Relaxed crystal structures

Ag3In2O4 (R-3m), relaxed in r2SCAN:
{"group": "R-3m", "cell": {"a": 3.236, "c": 43.004}, "sites": [["Ag", "3a", 0, 0, 0], ["Ag", "6c", 0, 0, 0.1425], ["In", "6c", 0, 0, 0.2593], ["O", "6c", 0, 0, 0.0486], ["O", "6c", 0, 0, 0.4342]]}

Ag3In2O4 (P-3m1), relaxed in r2SCAN:
{"group": "P-3m1", "cell": {"a": 3.246, "c": 14.994}, "sites": [["Ag", "1a", 0, 0, 0], ["O", "2c", 0, 0, 0.1387], ["In", "2d", "2/3", "1/3", 0.212], ["O", "2d", "1/3", "2/3", 0.2849], ["Ag", "2d", "1/3", "2/3", 0.43]]}

CaInO (P4/mmm), relaxed in r2SCAN:
{"group": "P4/mmm", "cell": {"a": 3.316, "c": 15.377}, "sites": [["Ca", "1a", 0, 0, 0], ["O", "1c", 0.5, 0.5, 0], ["O", "2g", 0, 0, 0.1542], ["Ca", "2h", 0.5, 0.5, 0.1581], ["In", "2g", 0, 0, 0.34], ["In", "1d", 0.5, 0.5, 0.5]]}

BaInO (P4/mmm), relaxed in r2SCAN:
{"group": "P4/mmm", "cell": {"a": 3.986, "c": 13.098}, "sites": [["Ba", "1a", 0, 0, 0], ["O", "1c", 0.5, 0.5, 0], ["O", "2g", 0, 0, 0.2027], ["Ba", "2h", 0.5, 0.5, 0.2093], ["In", "2g", 0, 0, 0.3793], ["In", "1d", 0.5, 0.5, 0.5]]}

RbIn4As4 (P-3m1), relaxed in r2SCAN:
{"group": "P-3m1", "cell": {"a": 4.302, "c": 16.928}, "sites": [["Rb", "1a", 0, 0, 0], ["As", "2d", "1/3", "2/3", 0.1489], ["In", "2d", "2/3", "1/3", 0.2047], ["As", "2d", "2/3", "1/3", 0.3637], ["In", "2c", 0, 0, 0.4149]]}

BaInO (Pmma), relaxed in r2SCAN:
{"group": "Pmma", "cell": {"a": 5.596, "b": 13.153, "c": 5.657}, "sites": [["Ba", "2e", 0.25, 0, 0.2552], ["O", "2e", 0.25, 0, 0.7537], ["O", "4k", 0.25, 0.2021, 0.2532], ["Ba", "4k", 0.25, 0.2083, 0.7611], ["In", "4k", 0.25, 0.3787, 0.2999], ["In", "2f", 0.25, 0.5, 0.8177]]}

BaInO (Pbcm), relaxed in r2SCAN:
{"group": "Pbcm", "cell": {"a": 17.815, "b": 5.582, "c": 5.584}, "sites": [["Ba", "4d", 0.0773, 0.0026, 0.25], ["O", "4d", 0.0798, 0.5038, 0.25], ["O", "4d", 0.2264, 0.007, 0.25], ["Ba", "4d", 0.2319, 0.5074, 0.25], ["In", "4d", 0.3648, 0.0412, 0.25], ["In", "4d", 0.4452, 0.5469, 0.25]]}

NaBa6In2O6 (I4/mmm), relaxed in r2SCAN:
{"group": "I4/mmm", "cell": {"a": 3.921, "c": 44.232}, "sites": [["Na", "2a", 0, 0, 0], ["In", "4e", 0, 0, 0.4572], ["Ba", "4e", 0, 0, 0.0937], ["Ba", "4e", 0, 0, 0.2187], ["Ba", "4e", 0, 0, 0.3439], ["O", "4e", 0, 0, 0.1557], ["O", "4e", 0, 0, 0.2811], ["O", "4e", 0, 0, 0.4049]]}

NaSr6In2O6 (I4/mmm), relaxed in r2SCAN:
{"group": "I4/mmm", "cell": {"a": 3.646, "c": 43.148}, "sites": [["Na", "2a", 0, 0, 0], ["In", "4e", 0, 0, 0.4539], ["Sr", "4e", 0, 0, 0.1002], ["Sr", "4e", 0, 0, 0.2201], ["Sr", "4e", 0, 0, 0.3396], ["O", "4e", 0, 0, 0.16], ["O", "4e", 0, 0, 0.2798], ["O", "4e", 0, 0, 0.3979]]}

KBa6In2O6 (I4/mmm), relaxed in PBEsol:
{"group": "I4/mmm", "cell": {"a": 3.892, "c": 45.476}, "sites": [["K", "2a", 0, 0, 0], ["In", "4e", 0, 0, 0.4483], ["Ba", "4e", 0, 0, 0.1001], ["Ba", "4e", 0, 0, 0.22], ["Ba", "4e", 0, 0, 0.34], ["O", "4e", 0, 0, 0.1593], ["O", "4e", 0, 0, 0.2799], ["O", "4e", 0, 0, 0.3987]]}

TlBa3In2O3 (Pmma), relaxed in r2SCAN:
{"group": "Pmma", "cell": {"a": 5.552, "b": 13.541, "c": 5.673}, "sites": [["Ba", "2e", 0.25, 0, 0.2564], ["O", "2e", 0.25, 0, 0.7537], ["O", "4k", 0.25, 0.1964, 0.2524], ["Ba", "4k", 0.25, 0.2024, 0.7636], ["In", "4k", 0.25, 0.3706, 0.313], ["Tl", "2f", 0.25, 0.5, 0.8298]]}

BaInO (Pmma), relaxed in PBEsol:
{"group": "Pmma", "cell": {"a": 5.524, "b": 13.065, "c": 5.591}, "sites": [["Ba", "2e", 0.25, 0, 0.255], ["O", "2e", 0.25, 0, 0.7537], ["O", "4k", 0.25, 0.2007, 0.2537], ["Ba", "4k", 0.25, 0.2077, 0.7605], ["In", "4k", 0.25, 0.3785, 0.299], ["In", "2f", 0.25, 0.5, 0.8147]]}

BaInO (P4/mmm), relaxed in r2SCAN:
{"group": "P4/mmm", "cell": {"a": 3.92, "c": 22.651}, "sites": [["O", "1a", 0, 0, 0], ["Ba", "1c", 0.5, 0.5, 0], ["Ba", "2g", 0, 0, 0.1223], ["O", "2h", 0.5, 0.5, 0.1235], ["O", "2g", 0, 0, 0.2403], ["Ba", "2h", 0.5, 0.5, 0.2446], ["In", "2g", 0, 0, 0.35], ["In", "2h", 0.5, 0.5, 0.4194], ["In", "1b", 0, 0, 0.5]]}

BaInO (Pmmm), relaxed in r2SCAN:
{"group": "Pmmm", "cell": {"a": 11.711, "b": 3.91, "c": 22.965}, "sites": [["O", "1a", 0, 0, 0], ["O", "2i", 0.3337, 0, 0], ["Ba", "1f", 0.5, 0.5, 0], ["Ba", "2k", 0.1684, 0.5, 0], ["Ba", "2q", 0, 0, 0.1181], ["Ba", "4w", 0.3309, 0, 0.1226], ["O", "2t", 0.5, 0.5, 0.1244], ["O", "4x", 0.1712, 0.5, 0.1224], ["O", "2q", 0, 0, 0.2272], ["O", "4w", 0.3325, 0, 0.2429], ["Ba", "2t", 0.5, 0.5, 0.2412], ["Ba", "4x", 0.1556, 0.5, 0.2443], ["In", "2q", 0, 0, 0.3688], ["In", "4w", 0.3313, 0, 0.3442], ["In", "2t", 0.5, 0.5, 0.41], ["In", "4x", 0.186, 0.5, 0.4259], ["In", "1c", 0, 0, 0.5], ["In", "2j", 0.3592, 0, 0.5]]}
